Relaxed structures: P63/mcm Hf5Al3N(10-10) on Im-3m Mo(110)

1 cell of Hf5Al3N(10-10) on 6 of Mo(110), with [0001] along [1-1-1]; the film is strained by −3.1% and −4.0% in the plane and +2.6% along its normal. The learned potential PET-MAD placed the film on the substrate, for up to three pairs of terminations. DFT then relaxed up to 6 Å on each side of the interface, with the rest of the substrate held and the rest of the film rigid, and the same atoms of each slab alone.

The interface (12 Al, 20 Hf, 36 Mo and 4 N atoms), relaxed in r2SCAN+rVV10:
72
Lattice="-5.4539 0 0 0 -7.713 0 0 0 40.32" pbc="T T F"
Mo -4.546 -6.425 7.244
Mo -1.819 -6.425 7.244
Mo -2.728 -3.854 7.244
Mo -0.001 -3.854 7.244
Mo -3.637 -1.283 7.244
Mo -0.91 -1.283 7.244
Mo -3.636 -5.142 9.364
Mo -0.909 -5.142 9.364
Mo -4.545 -2.571 9.364
Mo -1.818 -2.571 9.364
Mo -2.727 0 9.364
Mo 0 0 9.364
Mo -4.545 -6.428 11.59
Mo -1.818 -6.428 11.59
Mo -2.727 -3.857 11.59
Mo 0 -3.857 11.59
Mo -3.636 -1.286 11.59
Mo -0.909 -1.286 11.59
Mo -3.636 -5.144 13.801
Mo -0.909 -5.147 13.817
Mo -4.544 -2.566 13.817
Mo -1.818 -2.569 13.802
Mo -2.727 0 13.825
Mo 0 0 13.814
Mo -4.543 -6.437 16.046
Mo -2.727 -3.857 16.003
Mo 0.001 -3.857 16.005
Mo -0.91 -1.276 16.046
Mo -1.809 -6.441 16.055
Mo -3.644 -1.272 16.055
Mo -3.626 -5.091 18.122
Mo -1.827 -2.622 18.122
Mo -0.901 -5.191 18.285
Mo -4.551 -2.521 18.285
Mo -5.453 0 18.303
Mo -2.726 0 18.374
Al -4.254 -6.283 20.217
Al -1.197 -1.431 20.217
Hf -5.452 -3.857 20.619
Hf -2.725 -3.858 20.566
Hf -1.406 -6.768 21.385
Hf -4.044 -0.946 21.384
Hf -4.099 -5.979 23.021
Al -1.376 -4.543 23.002
Al -4.074 -3.171 23.001
Hf -1.351 -1.735 23.02
N -5.452 0 23.002
N -2.725 -0.001 23
Hf -1.362 -6.806 24.594
Hf -4.087 -0.908 24.594
Hf -5.452 -3.856 25.367
Hf -2.725 -3.858 25.36
Al -4.087 -6.195 25.886
Al -1.362 -1.52 25.886
Al -1.364 -5.376 27.267
Al -4.088 -2.339 27.267
Hf -5.453 0.001 27.787
Hf -2.725 -0.002 27.791
Hf -4.087 -4.766 28.517
Hf -1.361 -2.947 28.518
Hf -1.362 -5.611 30.123
N -5.453 -3.859 30.13
N -2.726 -3.86 30.128
Hf -4.084 -2.107 30.125
Al -4.093 -7.017 30.153
Al -1.354 -0.701 30.154
Hf -4.09 -4.78 31.692
Hf -1.361 -2.937 31.691
Hf -2.725 -0.012 32.545
Hf -5.451 -7.703 32.557
Al -1.373 -5.289 33.129
Al -4.1 -2.427 33.13

The strained slab of P63/mcm Hf5Al3N(10-10) alone (12 Al, 20 Hf and 4 N atoms), relaxed in r2SCAN+rVV10:
36
Lattice="-5.4539 0 0 0 -7.713 0 0 0 26.88" pbc="T T F"
Al -4.117 -6.242 6.911
Al -1.396 -1.471 6.911
Hf -2.727 -3.881 7.498
Hf 0 -3.832 7.489
Hf -1.363 -6.797 8.311
Hf -4.091 -0.917 8.311
N -2.726 -7.712 9.866
Hf -4.087 -5.961 9.879
Al -1.356 -4.56 9.87
Al -4.092 -3.153 9.87
Hf -1.363 -1.753 9.879
N -5.453 -0.002 9.866
Hf -1.359 -6.807 11.474
Hf -4.087 -0.907 11.474
Hf -5.452 -3.856 12.233
Hf -2.725 -3.857 12.226
Al -4.087 -6.194 12.752
Al -1.362 -1.52 12.752
Al -1.364 -5.375 14.133
Al -4.088 -2.338 14.133
Hf -5.453 -7.712 14.653
Hf -2.725 -0.001 14.657
Hf -4.087 -4.765 15.383
Hf -1.361 -2.947 15.385
Al -4.093 -7.016 17.019
Hf -1.362 -5.611 16.99
N -5.453 -3.858 16.997
N -2.726 -3.859 16.995
Hf -4.084 -2.107 16.992
Al -1.354 -0.701 17.021
Hf -4.089 -4.779 18.559
Hf -1.361 -2.937 18.558
Hf -5.45 -7.703 19.423
Hf -2.725 -0.012 19.412
Al -1.373 -5.288 19.996
Al -4.1 -2.427 19.996
